Relaxed surfaces of NdMgNi4H4 (Pmn21)

Miller indices refer to the conventional cell with roughly a = 5.1 Å, b = 5.5 Å, c = 7.3 Å. A slab's termination, or an adsorbate's site, needn't be the most stable one. Unless it was free, the lattice is the bulk crystal's, which may come from another functional.

A (110) slab (32 H, 8 Mg, 8 Nd and 32 Ni atoms), relaxed in RPBE with the first 46 atoms held:
80
Lattice="7.4386 0 0 0 15.0909 0 0 0 23.2591" pbc="T T F"
H 2.032 2.69 6.659
H 3.893 4.404 6.661
H 2.032 10.235 6.659
H 3.893 11.949 6.661
H 6.011 5.274 7.032
H 6.011 12.819 7.032
H 1.297 0.573 7.083
Mg 1.882 4.675 7.05
H 1.297 8.118 7.083
Mg 1.882 12.22 7.05
Ni 4.474 5.426 7.73
Ni 4.474 12.972 7.73
Ni 1.06 2.103 7.786
Ni 6.648 4.01 7.848
Ni 1.06 9.649 7.786
Ni 6.648 11.555 7.848
Ni 2.53 7.388 7.862
Ni 2.53 14.933 7.862
Nd 3.889 2.531 8.241
Nd 3.889 10.076 8.241
H 5.634 0.908 8.473
H 5.634 8.454 8.473
Nd 7.309 6.729 8.602
Nd 7.309 14.274 8.602
Ni 4.573 7.361 9.325
Ni 4.573 14.907 9.325
Ni 6.609 2.003 9.391
Ni 2.8 5.599 9.442
Ni 6.609 9.549 9.391
Ni 2.8 13.144 9.442
Ni 0.877 3.793 9.572
Ni 0.877 11.338 9.572
H 2.536 3.966 9.742
H 2.536 11.511 9.742
H 3.776 0.938 10.245
H 3.776 8.484 10.245
Mg 5.39 4.532 10.306
H 1.831 6.628 10.268
Mg 5.39 12.077 10.306
H 1.831 14.174 10.268
Mg 1.67 1.27 10.453
H 0.057 4.863 10.514
H 5.55 6.719 10.491
Mg 1.67 8.816 10.453
H 0.057 12.409 10.514
H 5.55 14.265 10.491
H 6.26 1.821 11.01
H 6.259 9.379 11.02
Ni 4.605 2.005 11.185
Ni 4.599 9.554 11.187
Ni 6.532 0.195 11.313
Ni 6.524 7.748 11.317
Ni 2.867 3.781 11.367
Ni 0.837 5.989 11.443
Ni 2.898 11.352 11.362
Ni 0.857 13.535 11.436
Nd 3.616 6.625 12.19
Nd 3.581 14.166 12.162
H 1.904 4.921 12.289
H 1.914 12.439 12.285
Nd 0.183 3.264 12.473
Nd 0.161 10.823 12.517
Ni 2.976 1.823 12.935
Ni 4.821 3.723 12.879
Ni 2.918 9.364 12.891
Ni 6.248 13.493 12.882
Ni 0.759 0.391 13.042
Ni 6.267 5.995 13.023
Ni 0.8 7.959 12.99
Ni 4.78 11.236 12.979
H 2.296 0.57 13.738
Mg 5.591 1.096 13.693
H 2.311 8.103 13.735
Mg 5.617 8.652 13.723
H 5.021 12.769 13.674
H 5.945 4.524 13.781
H 5.209 6.736 14.022
H 0.121 1.447 14.092
H 0.182 8.949 14.068
H 5.739 10.626 14.109

A (110) slab with H added as an adsorbate (33 H, 8 Mg, 8 Nd and 32 Ni atoms), relaxed in RPBE with the first 46 atoms held:
81
Lattice="7.4386 0 0 0 15.0909 0 0 0 23.2591" pbc="T T F"
H 2.032 2.69 6.659
H 3.893 4.404 6.661
H 2.032 10.235 6.659
H 3.893 11.949 6.661
H 6.011 5.274 7.032
H 6.011 12.819 7.032
H 1.297 0.573 7.083
Mg 1.882 4.675 7.05
H 1.297 8.118 7.083
Mg 1.882 12.22 7.05
Ni 4.474 5.426 7.73
Ni 4.474 12.972 7.73
Ni 1.06 2.103 7.786
Ni 6.648 4.01 7.848
Ni 1.06 9.649 7.786
Ni 6.648 11.555 7.848
Ni 2.53 7.388 7.862
Ni 2.53 14.933 7.862
Nd 3.889 2.531 8.241
Nd 3.889 10.076 8.241
H 5.634 0.908 8.473
H 5.634 8.454 8.473
Nd 7.309 6.729 8.602
Nd 7.309 14.274 8.602
Ni 4.573 7.361 9.325
Ni 4.573 14.907 9.325
Ni 6.609 2.003 9.391
Ni 2.8 5.599 9.442
Ni 6.609 9.549 9.391
Ni 2.8 13.144 9.442
Ni 0.877 3.793 9.572
Ni 0.877 11.338 9.572
H 2.536 3.966 9.742
H 2.536 11.511 9.742
H 3.776 0.938 10.245
H 3.776 8.484 10.245
Mg 5.39 4.532 10.306
H 1.831 6.628 10.268
Mg 5.39 12.077 10.306
H 1.831 14.174 10.268
Mg 1.67 1.27 10.453
H 0.057 4.863 10.514
H 5.55 6.719 10.491
Mg 1.67 8.816 10.453
H 0.057 12.409 10.514
H 5.55 14.265 10.491
H 6.241 1.846 11.021
H 6.248 9.396 11.017
Ni 4.589 2.007 11.191
Ni 4.591 9.562 11.186
Ni 6.515 0.21 11.318
Ni 6.507 7.763 11.317
Ni 2.857 3.831 11.398
Ni 0.827 6.015 11.42
Ni 2.883 11.347 11.369
Ni 0.849 13.532 11.429
Nd 3.593 6.653 12.149
Nd 3.603 14.129 12.14
H 1.84 4.979 12.241
H 1.901 12.44 12.29
Nd 0.16 3.27 12.516
Nd 0.166 10.812 12.521
Ni 6.24 5.954 12.884
Ni 2.926 9.345 12.917
Ni 6.251 13.504 12.897
Ni 0.765 0.373 13.019
Ni 2.894 1.78 12.972
H 3.111 3.433 12.993
Ni 4.804 3.734 12.995
Ni 0.746 7.929 13.034
Ni 4.777 11.247 12.976
H 2.318 0.462 13.712
Mg 5.611 1.105 13.711
H 5.009 5.265 13.699
H 2.285 8.081 13.731
Mg 5.598 8.678 13.718
H 5.022 12.773 13.683
H 0.187 1.399 14.094
H 5.758 3.093 14.097
H 0.165 8.948 14.107
H 5.746 10.658 14.104

A (110) slab with H added as an adsorbate (33 H, 8 Mg, 8 Nd and 32 Ni atoms), relaxed in RPBE with the first 46 atoms held:
81
Lattice="7.4386 0 0 0 15.0909 0 0 0 23.2591" pbc="T T F"
H 2.032 2.69 6.659
H 3.893 4.404 6.661
H 2.032 10.235 6.659
H 3.893 11.949 6.661
H 6.011 5.274 7.032
H 6.011 12.819 7.032
H 1.297 0.573 7.083
Mg 1.882 4.675 7.05
H 1.297 8.118 7.083
Mg 1.882 12.22 7.05
Ni 4.474 5.426 7.73
Ni 4.474 12.972 7.73
Ni 1.06 2.103 7.786
Ni 6.648 4.01 7.848
Ni 1.06 9.649 7.786
Ni 6.648 11.555 7.848
Ni 2.53 7.388 7.862
Ni 2.53 14.933 7.862
Nd 3.889 2.531 8.241
Nd 3.889 10.076 8.241
H 5.634 0.908 8.473
H 5.634 8.454 8.473
Nd 7.309 6.729 8.602
Nd 7.309 14.274 8.602
Ni 4.573 7.361 9.325
Ni 4.573 14.907 9.325
Ni 6.609 2.003 9.391
Ni 2.8 5.599 9.442
Ni 6.609 9.549 9.391
Ni 2.8 13.144 9.442
Ni 0.877 3.793 9.572
Ni 0.877 11.338 9.572
H 2.536 3.966 9.742
H 2.536 11.511 9.742
H 3.776 0.938 10.245
H 3.776 8.484 10.245
Mg 5.39 4.532 10.306
H 1.831 6.628 10.268
Mg 5.39 12.077 10.306
H 1.831 14.174 10.268
Mg 1.67 1.27 10.453
H 0.057 4.863 10.514
H 5.55 6.719 10.491
Mg 1.67 8.816 10.453
H 0.057 12.409 10.514
H 5.55 14.265 10.491
H 6.257 1.838 11.018
H 6.254 9.415 11.02
Ni 4.589 1.997 11.158
Ni 4.596 9.557 11.187
Ni 6.523 0.207 11.309
Ni 6.545 7.786 11.277
Ni 2.889 3.807 11.382
Ni 2.901 11.353 11.361
Ni 0.853 13.537 11.428
Ni 0.841 5.99 11.453
Nd 3.591 14.156 12.145
Nd 3.638 6.619 12.212
H 1.906 4.911 12.3
H 1.921 12.449 12.276
Nd 0.141 3.276 12.538
Nd 0.178 10.845 12.511
Ni 2.934 1.778 12.906
Ni 2.92 9.372 12.894
Ni 6.251 13.509 12.888
Ni 0.765 0.371 13.023
Ni 4.766 3.567 12.999
Ni 6.325 6.144 13.042
Ni 0.803 7.972 12.986
Ni 4.789 11.253 12.975
H 5.538 4.862 13.611
H 2.298 0.511 13.721
Mg 5.63 1.036 13.724
H 2.319 8.106 13.731
Mg 5.619 8.724 13.716
H 5.02 12.787 13.676
H 0.196 1.394 14.098
H 5.276 6.835 14.064
H 0.202 8.981 14.058
H 5.765 10.676 14.111
H 5.646 2.967 14.176

A (110) slab with CO2H added as an adsorbate (1 C, 49 H, 12 Mg, 12 Nd, 48 Ni and 2 O atoms, net moment 1.1 μB), relaxed in r2SCAN with the first 60 atoms held:
124
Lattice="7.3184 0 0 0 14.8341 0 0 0 26.8336" pbc="T T F"
H 1.923 2.681 6.634
H 1.923 10.098 6.634
H 3.82 4.342 6.65
H 3.82 11.759 6.65
Mg 1.847 4.627 7.021
H 5.914 5.22 7.034
Mg 1.847 12.044 7.021
H 5.914 12.637 7.034
H 1.297 0.57 7.097
H 1.297 7.987 7.097
Ni 4.385 5.349 7.709
Ni 4.385 12.766 7.709
Ni 1.003 2.09 7.773
Ni 6.52 3.935 7.807
Ni 2.519 7.269 7.845
Ni 1.003 9.507 7.773
Ni 6.52 11.352 7.807
Ni 2.519 14.686 7.845
Nd 3.795 2.439 8.174
Nd 3.795 9.856 8.174
H 5.555 0.897 8.462
H 5.555 8.314 8.462
Nd 7.22 6.627 8.613
Nd 7.22 14.044 8.613
Ni 4.523 7.229 9.29
Ni 4.523 14.646 9.29
Ni 6.49 1.987 9.358
Ni 2.744 5.526 9.395
Ni 6.49 9.404 9.358
Ni 2.744 12.943 9.395
Ni 0.802 3.766 9.503
Ni 0.802 11.183 9.503
H 2.448 3.927 9.6
H 2.448 11.345 9.6
Mg 5.242 4.439 10.117
Mg 5.242 11.856 10.117
H 3.732 0.933 10.205
H 3.732 8.35 10.205
H 1.813 6.527 10.286
H 1.813 13.944 10.286
Mg 1.674 1.25 10.416
H 5.555 6.633 10.422
Mg 1.674 8.667 10.416
H 5.555 14.051 10.422
H 0.07 4.842 10.469
H 0.07 12.259 10.469
H 6.046 1.729 10.911
H 6.046 9.146 10.911
Ni 4.463 1.982 11.206
Ni 2.792 3.726 11.178
Ni 4.463 9.399 11.206
Ni 2.792 11.143 11.178
Ni 6.471 0.221 11.369
Ni 6.471 7.638 11.369
Ni 0.88 5.905 11.453
Ni 0.88 13.322 11.453
Nd 3.672 6.562 12.033
Nd 3.672 13.979 12.033
H 1.888 4.791 12.097
H 1.888 12.208 12.097
H 5.545 4.891 12.242
H 5.549 12.308 12.234
Nd 0.012 3.128 12.3
Nd 0.009 10.535 12.315
Ni 4.536 3.775 12.891
Ni 4.553 11.195 12.885
Ni 2.784 2.053 12.973
Ni 2.833 9.463 12.968
Ni 0.785 0.288 13.112
Ni 0.812 7.708 13.13
Ni 6.458 5.952 13.158
Ni 6.442 13.38 13.17
H 2.361 0.547 13.411
H 2.395 7.956 13.414
Mg 5.3 1.083 13.861
H 3.723 4.837 13.869
Mg 5.356 8.409 13.914
H 1.943 10.475 13.9
H 3.731 12.26 13.874
H 1.844 3.025 13.962
H 0.045 1.333 14.1
H 5.472 3.171 14.062
H 5.516 10.619 14.074
Mg 1.588 5.243 14.201
H 0.091 8.745 14.173
Mg 1.623 12.645 14.166
H 6.122 5.76 14.746
H 6.009 13.099 14.737
Ni 4.471 5.912 14.828
Ni 4.404 13.413 14.792
Ni 6.418 4.162 14.947
Ni 2.731 0.289 14.982
Ni 2.859 7.717 14.966
Ni 0.932 9.856 15.03
Ni 6.479 11.585 15.016
Ni 0.803 2.421 15.083
Nd 3.548 3.072 15.745
Nd 3.645 10.508 15.707
H 1.806 1.37 15.917
H 1.959 8.807 15.878
Nd 0.019 14.561 16.032
Nd 0.191 7.222 16.192
Ni 6.217 9.703 16.4
Ni 4.581 0.254 16.534
Ni 2.848 5.775 16.499
Ni 4.686 7.573 16.547
Ni 6.138 2.443 16.6
Ni 0.764 4.362 16.612
Ni 0.928 11.76 16.576
Ni 2.882 13.301 16.641
H 5.016 9.101 17.238
H 5.755 1.027 17.35
H 2.277 4.502 17.32
Mg 5.519 5.043 17.321
H 2.392 11.855 17.285
H 5.089 3.163 17.584
H 0.141 5.337 17.698
H 5.588 6.973 17.694
H 0.453 12.798 17.652
Mg 6.029 11.853 17.753
C 4.06 13.98 18.051
H 2.813 0.484 18.549
O 4.87 13.14 18.575
O 3.349 14.657 19.008

A (110) slab with CO2H added as an adsorbate (1 C, 49 H, 12 Mg, 12 Nd, 48 Ni and 2 O atoms, net moment 1.6 μB), relaxed in r2SCAN with the first 60 atoms held:
124
Lattice="7.3184 0 0 0 14.8341 0 0 0 26.8336" pbc="T T F"
H 1.923 2.681 6.634
H 1.923 10.098 6.634
H 3.82 4.342 6.65
H 3.82 11.759 6.65
Mg 1.847 4.627 7.021
H 5.914 5.22 7.034
Mg 1.847 12.044 7.021
H 5.914 12.637 7.034
H 1.297 0.57 7.097
H 1.297 7.987 7.097
Ni 4.385 5.349 7.709
Ni 4.385 12.766 7.709
Ni 1.003 2.09 7.773
Ni 6.52 3.935 7.807
Ni 2.519 7.269 7.845
Ni 1.003 9.507 7.773
Ni 6.52 11.352 7.807
Ni 2.519 14.686 7.845
Nd 3.795 2.439 8.174
Nd 3.795 9.856 8.174
H 5.555 0.897 8.462
H 5.555 8.314 8.462
Nd 7.22 6.627 8.613
Nd 7.22 14.044 8.613
Ni 4.523 7.229 9.29
Ni 4.523 14.646 9.29
Ni 6.49 1.987 9.358
Ni 2.744 5.526 9.395
Ni 6.49 9.404 9.358
Ni 2.744 12.943 9.395
Ni 0.802 3.766 9.503
Ni 0.802 11.183 9.503
H 2.448 3.927 9.6
H 2.448 11.345 9.6
Mg 5.242 4.439 10.117
Mg 5.242 11.856 10.117
H 3.732 0.933 10.205
H 3.732 8.35 10.205
H 1.813 6.527 10.286
H 1.813 13.944 10.286
Mg 1.674 1.25 10.416
H 5.555 6.633 10.422
Mg 1.674 8.667 10.416
H 5.555 14.051 10.422
H 0.07 4.842 10.469
H 0.07 12.259 10.469
H 6.046 1.729 10.911
H 6.046 9.146 10.911
Ni 4.463 1.982 11.206
Ni 2.792 3.726 11.178
Ni 4.463 9.399 11.206
Ni 2.792 11.143 11.178
Ni 6.471 0.221 11.369
Ni 6.471 7.638 11.369
Ni 0.88 5.905 11.453
Ni 0.88 13.322 11.453
Nd 3.672 6.562 12.033
Nd 3.672 13.979 12.033
H 1.888 4.791 12.097
H 1.888 12.208 12.097
H 5.546 4.919 12.237
H 5.525 12.271 12.205
Nd 7.298 3.131 12.293
Nd 0.045 10.56 12.316
Ni 2.814 2.032 12.931
Ni 4.549 3.793 12.872
Ni 4.524 11.188 12.886
Ni 0.835 0.277 13.039
Ni 2.808 9.456 12.975
Ni 0.81 7.714 13.112
Ni 6.428 13.327 13.104
Ni 6.445 5.993 13.16
H 2.398 0.519 13.439
H 2.395 7.946 13.454
H 0.148 1.374 13.938
H 1.884 3.042 13.863
H 3.732 4.849 13.876
Mg 5.289 8.462 13.909
H 1.907 10.46 13.926
H 3.701 12.249 13.866
H 5.461 10.563 14.037
Mg 5.59 0.822 14.092
H 5.52 3.15 14.054
H 0.081 8.779 14.1
Mg 1.588 5.229 14.188
Mg 1.389 12.892 14.404
H 6.07 5.775 14.728
H 6.134 13.177 14.728
Ni 4.465 13.32 14.817
Ni 6.445 4.208 14.937
Ni 4.434 5.884 14.923
Ni 6.398 11.553 14.923
Ni 2.848 0.251 14.985
Ni 0.875 2.365 14.96
Ni 2.821 7.674 15.012
Ni 0.865 9.89 15.06
Nd 3.622 2.988 15.565
Nd 3.539 10.514 15.733
H 1.945 1.376 15.759
H 1.9 8.786 15.875
Nd 0.082 7.273 16.063
Ni 4.74 0.219 16.53
Ni 6.284 2.432 16.483
Ni 2.659 5.651 16.534
Ni 6.171 9.839 16.503
Ni 4.681 7.617 16.581
Ni 0.737 11.777 16.648
Ni 2.88 13.208 16.565
Ni 0.785 4.107 16.725
Mg 5.614 12.632 17.141
Nd 0.543 0.325 17.197
H 4.998 1.746 17.171
H 2.452 4.209 17.238
H 1.171 5.593 17.333
H 4.933 9.121 17.255
H 2.277 11.917 17.32
Mg 5.338 5.075 17.396
H 5.644 6.987 17.706
H 0.187 12.809 17.711
H 5.639 14.483 17.707
C 7.203 3.054 18.069
O 0.45 2.156 18.775
O 6.317 3.92 18.864
H 6.28 3.573 19.769

A (110) slab (48 H, 12 Mg, 12 Nd and 48 Ni atoms, net moment 0.8 μB), relaxed in r2SCAN with the first 60 atoms held:
120
Lattice="7.3184 0 0 0 14.8341 0 0 0 26.8336" pbc="T T F"
H 1.923 2.681 6.634
H 1.923 10.098 6.634
H 3.82 4.342 6.65
H 3.82 11.759 6.65
Mg 1.847 4.627 7.021
H 5.914 5.22 7.034
Mg 1.847 12.044 7.021
H 5.914 12.637 7.034
H 1.297 0.57 7.097
H 1.297 7.987 7.097
Ni 4.385 5.349 7.709
Ni 4.385 12.766 7.709
Ni 1.003 2.09 7.773
Ni 6.52 3.935 7.807
Ni 2.519 7.269 7.845
Ni 1.003 9.507 7.773
Ni 6.52 11.352 7.807
Ni 2.519 14.686 7.845
Nd 3.795 2.439 8.174
Nd 3.795 9.856 8.174
H 5.555 0.897 8.462
H 5.555 8.314 8.462
Nd 7.22 6.627 8.613
Nd 7.22 14.044 8.613
Ni 4.523 7.229 9.29
Ni 4.523 14.646 9.29
Ni 6.49 1.987 9.358
Ni 2.744 5.526 9.395
Ni 6.49 9.404 9.358
Ni 2.744 12.943 9.395
Ni 0.802 3.766 9.503
Ni 0.802 11.183 9.503
H 2.448 3.927 9.6
H 2.448 11.345 9.6
Mg 5.242 4.439 10.117
Mg 5.242 11.856 10.117
H 3.732 0.933 10.205
H 3.732 8.35 10.205
H 1.813 6.527 10.286
H 1.813 13.944 10.286
Mg 1.674 1.25 10.416
H 5.555 6.633 10.422
Mg 1.674 8.667 10.416
H 5.555 14.051 10.422
H 0.07 4.842 10.469
H 0.07 12.259 10.469
H 6.046 1.729 10.911
H 6.046 9.146 10.911
Ni 4.463 1.982 11.206
Ni 2.792 3.726 11.178
Ni 4.463 9.399 11.206
Ni 2.792 11.143 11.178
Ni 6.471 0.221 11.369
Ni 6.471 7.638 11.369
Ni 0.88 5.905 11.453
Ni 0.88 13.322 11.453
Nd 3.672 6.562 12.033
Nd 3.672 13.979 12.033
H 1.888 4.791 12.097
H 1.888 12.208 12.097
H 5.546 4.891 12.247
H 5.541 12.304 12.236
Nd 0.013 3.128 12.307
Nd 0.008 10.536 12.302
Ni 4.539 3.774 12.894
Ni 4.536 11.193 12.887
Ni 2.801 2.048 12.973
Ni 2.81 9.462 12.966
Ni 0.806 0.29 13.102
Ni 0.802 7.705 13.126
Ni 6.458 13.379 13.14
Ni 6.452 5.957 13.162
H 2.385 0.541 13.417
H 2.386 7.952 13.418
Mg 5.332 1.036 13.899
H 3.727 4.835 13.878
Mg 5.327 8.436 13.919
H 1.903 10.468 13.913
H 3.737 12.255 13.883
H 1.872 3.033 13.958
H 0.085 1.339 14.102
H 5.474 3.161 14.07
H 0.077 8.754 14.134
H 5.459 10.568 14.063
Mg 1.591 5.248 14.215
Mg 1.614 12.623 14.198
H 6.106 5.754 14.744
H 6.125 13.151 14.705
Ni 4.461 5.916 14.839
Ni 4.493 13.34 14.828
Ni 6.419 11.567 14.932
Ni 2.801 0.262 14.971
Ni 6.421 4.16 14.954
Ni 2.828 7.705 14.973
Ni 0.869 9.877 15.046
Ni 0.83 2.444 15.081
Nd 3.557 10.469 15.74
Nd 3.575 3.054 15.763
H 1.886 1.377 15.883
H 1.889 8.79 15.875
Nd 0.153 14.614 16.072
Nd 0.121 7.252 16.169
Ni 4.679 0.181 16.477
Ni 2.845 5.779 16.516
Ni 6.162 9.803 16.452
Ni 6.17 2.449 16.624
Ni 0.774 4.378 16.611
Ni 4.653 7.581 16.57
Ni 0.746 11.767 16.62
Ni 2.924 13.208 16.555
H 4.973 9.094 17.249
H 5.8 0.997 17.335
H 2.289 4.487 17.32
Mg 5.526 5.041 17.332
H 2.248 11.931 17.3
Mg 5.515 12.435 17.295
H 5.12 3.15 17.616
H 0.16 5.373 17.681
H 5.558 6.971 17.713
H 0.143 12.792 17.665

A (110) slab with CO2H added as an adsorbate (1 C, 49 H, 12 Mg, 12 Nd, 48 Ni and 2 O atoms, net moment 1.4 μB), relaxed in r2SCAN with the first 60 atoms held:
124
Lattice="7.3184 0 0 0 14.8341 0 0 0 26.8336" pbc="T T F"
H 1.923 2.681 6.634
H 1.923 10.098 6.634
H 3.82 4.342 6.65
H 3.82 11.759 6.65
Mg 1.847 4.627 7.021
H 5.914 5.22 7.034
Mg 1.847 12.044 7.021
H 5.914 12.637 7.034
H 1.297 0.57 7.097
H 1.297 7.987 7.097
Ni 4.385 5.349 7.709
Ni 4.385 12.766 7.709
Ni 1.003 2.09 7.773
Ni 6.52 3.935 7.807
Ni 2.519 7.269 7.845
Ni 1.003 9.507 7.773
Ni 6.52 11.352 7.807
Ni 2.519 14.686 7.845
Nd 3.795 2.439 8.174
Nd 3.795 9.856 8.174
H 5.555 0.897 8.462
H 5.555 8.314 8.462
Nd 7.22 6.627 8.613
Nd 7.22 14.044 8.613
Ni 4.523 7.229 9.29
Ni 4.523 14.646 9.29
Ni 6.49 1.987 9.358
Ni 2.744 5.526 9.395
Ni 6.49 9.404 9.358
Ni 2.744 12.943 9.395
Ni 0.802 3.766 9.503
Ni 0.802 11.183 9.503
H 2.448 3.927 9.6
H 2.448 11.345 9.6
Mg 5.242 4.439 10.117
Mg 5.242 11.856 10.117
H 3.732 0.933 10.205
H 3.732 8.35 10.205
H 1.813 6.527 10.286
H 1.813 13.944 10.286
Mg 1.674 1.25 10.416
H 5.555 6.633 10.422
Mg 1.674 8.667 10.416
H 5.555 14.051 10.422
H 0.07 4.842 10.469
H 0.07 12.259 10.469
H 6.046 1.729 10.911
H 6.046 9.146 10.911
Ni 4.463 1.982 11.206
Ni 2.792 3.726 11.178
Ni 4.463 9.399 11.206
Ni 2.792 11.143 11.178
Ni 6.471 0.221 11.369
Ni 6.471 7.638 11.369
Ni 0.88 5.905 11.453
Ni 0.88 13.322 11.453
Nd 3.672 6.562 12.033
Nd 3.672 13.979 12.033
H 1.888 4.791 12.097
H 1.888 12.208 12.097
H 5.543 4.89 12.224
Nd 0.015 3.13 12.292
H 5.551 12.286 12.28
Nd 0.011 10.525 12.378
Ni 2.789 2.069 12.944
Ni 4.542 3.769 12.87
Ni 2.84 9.464 12.975
Ni 4.561 11.185 12.966
Ni 0.774 0.3 13.11
Ni 6.447 5.95 13.149
Ni 6.447 13.398 13.15
Ni 0.778 7.725 13.191
H 2.358 0.569 13.334
H 2.369 7.976 13.43
H 3.684 4.791 13.824
Mg 5.24 8.362 13.828
Mg 5.318 1.078 13.853
H 1.866 3.029 13.926
H 3.778 12.301 13.938
H 5.471 3.172 14.047
H 2.161 10.551 13.975
H 0.051 1.316 14.125
Mg 1.58 5.243 14.207
Mg 1.649 12.691 14.196
H 5.488 10.537 14.308
H 7.309 8.815 14.405
H 6.105 5.768 14.74
H 6.083 13.165 14.732
Ni 4.435 5.856 14.764
Ni 4.481 13.447 14.841
Ni 2.719 0.33 14.899
Ni 6.411 4.167 14.924
Ni 0.828 2.425 15.049
Ni 2.84 7.705 14.98
Ni 1.152 9.926 15.027
Ni 6.558 11.659 14.987
Nd 3.519 3.06 15.724
Ni 6.261 9.502 15.769
H 1.797 1.33 15.887
H 2.071 8.838 15.931
Nd 3.655 10.696 16.041
Nd 0.254 7.198 16.233
Nd 7.281 14.572 16.173
Ni 4.646 0.468 16.376
Ni 6.151 2.419 16.484
Ni 2.893 5.72 16.52
Ni 4.675 7.467 16.488
Ni 2.804 13.436 16.503
Ni 0.723 4.304 16.632
Ni 0.928 11.949 16.592
H 4.433 13.679 16.585
H 5.383 8.902 16.907
H 2.24 4.47 17.309
Mg 5.52 5.017 17.292
H 5.063 1.672 17.408
H 2.256 12.249 17.458
H 0.143 5.265 17.732
H 5.56 6.943 17.686
H 0.022 12.614 17.699
Mg 6.483 10.857 17.883
O 4.369 10.794 18.402
C 4.784 10.339 19.517
O 6.006 10.24 19.765
H 4.041 10.032 20.264

A (110) slab with CO2H added as an adsorbate (1 C, 49 H, 12 Mg, 12 Nd, 48 Ni and 2 O atoms, net moment 0.1 μB), relaxed in r2SCAN with the first 60 atoms held:
124
Lattice="7.3184 0 0 0 14.8341 0 0 0 26.8336" pbc="T T F"
H 1.923 2.681 6.634
H 1.923 10.098 6.634
H 3.82 4.342 6.65
H 3.82 11.759 6.65
Mg 1.847 4.627 7.021
H 5.914 5.22 7.034
Mg 1.847 12.044 7.021
H 5.914 12.637 7.034
H 1.297 0.57 7.097
H 1.297 7.987 7.097
Ni 4.385 5.349 7.709
Ni 4.385 12.766 7.709
Ni 1.003 2.09 7.773
Ni 6.52 3.935 7.807
Ni 2.519 7.269 7.845
Ni 1.003 9.507 7.773
Ni 6.52 11.352 7.807
Ni 2.519 14.686 7.845
Nd 3.795 2.439 8.174
Nd 3.795 9.856 8.174
H 5.555 0.897 8.462
H 5.555 8.314 8.462
Nd 7.22 6.627 8.613
Nd 7.22 14.044 8.613
Ni 4.523 7.229 9.29
Ni 4.523 14.646 9.29
Ni 6.49 1.987 9.358
Ni 2.744 5.526 9.395
Ni 6.49 9.404 9.358
Ni 2.744 12.943 9.395
Ni 0.802 3.766 9.503
Ni 0.802 11.183 9.503
H 2.448 3.927 9.6
H 2.448 11.345 9.6
Mg 5.242 4.439 10.117
Mg 5.242 11.856 10.117
H 3.732 0.933 10.205
H 3.732 8.35 10.205
H 1.813 6.527 10.286
H 1.813 13.944 10.286
Mg 1.674 1.25 10.416
H 5.555 6.633 10.422
Mg 1.674 8.667 10.416
H 5.555 14.051 10.422
H 0.07 4.842 10.469
H 0.07 12.259 10.469
H 6.046 1.729 10.911
H 6.046 9.146 10.911
Ni 4.463 1.982 11.206
Ni 2.792 3.726 11.178
Ni 4.463 9.399 11.206
Ni 2.792 11.143 11.178
Ni 6.471 0.221 11.369
Ni 6.471 7.638 11.369
Ni 0.88 5.905 11.453
Ni 0.88 13.322 11.453
Nd 3.672 6.562 12.033
Nd 3.672 13.979 12.033
H 1.888 4.791 12.097
H 1.888 12.208 12.097
H 5.534 4.838 12.195
Nd 0.058 3.138 12.327
Nd 7.305 10.559 12.283
H 5.545 12.32 12.262
Ni 4.531 3.767 12.882
Ni 2.817 9.473 12.949
Ni 4.523 11.205 12.887
Ni 2.811 2.054 12.975
Ni 0.821 7.722 13.025
Ni 0.794 0.282 13.136
Ni 6.429 5.917 13.076
Ni 6.451 13.359 13.199
H 2.377 0.542 13.41
H 2.384 7.957 13.379
Mg 5.338 1.031 13.929
H 3.706 4.815 13.854
H 1.926 10.507 13.904
H 3.725 12.268 13.882
H 1.93 3.049 13.952
H 5.472 3.138 14.035
Mg 5.573 8.315 14.013
H 0.188 8.838 13.96
H 0.112 1.351 14.147
H 5.406 10.491 14.055
Mg 1.57 12.639 14.2
Mg 1.357 5.506 14.408
H 6.162 5.731 14.687
Ni 4.504 5.903 14.759
H 6.099 13.057 14.764
Ni 6.424 4.115 14.931
Ni 2.875 7.662 14.9
Ni 4.463 13.321 14.878
Ni 2.857 0.322 14.958
Ni 0.897 9.889 14.985
Ni 6.307 11.437 15.019
Ni 0.896 2.484 15.089
H 1.976 8.828 15.561
Nd 3.573 3.125 15.751
Nd 3.562 10.506 15.828
H 1.919 1.377 15.885
Nd 0.111 14.633 16.139
Ni 4.733 7.668 16.364
Ni 6.39 9.44 16.397
Ni 2.723 13.246 16.442
Ni 6.187 2.344 16.453
Ni 2.968 5.825 16.538
Ni 4.654 0.187 16.565
H 6.363 7.792 16.55
Ni 0.66 11.719 16.609
Ni 0.801 4.43 16.66
Mg 5.757 5.429 17.018
H 4.999 9.072 17.137
H 4.949 1.693 17.244
H 2.105 12.012 17.253
H 2.33 4.608 17.366
Nd 1.362 7.73 17.356
Mg 5.451 12.452 17.419
H 0.247 5.553 17.694
H 0.076 12.673 17.692
H 5.547 14.399 17.716
O 2.733 9.54 18.355
O 4.249 11.161 18.389
C 3.501 10.327 18.965
H 3.528 10.289 20.062
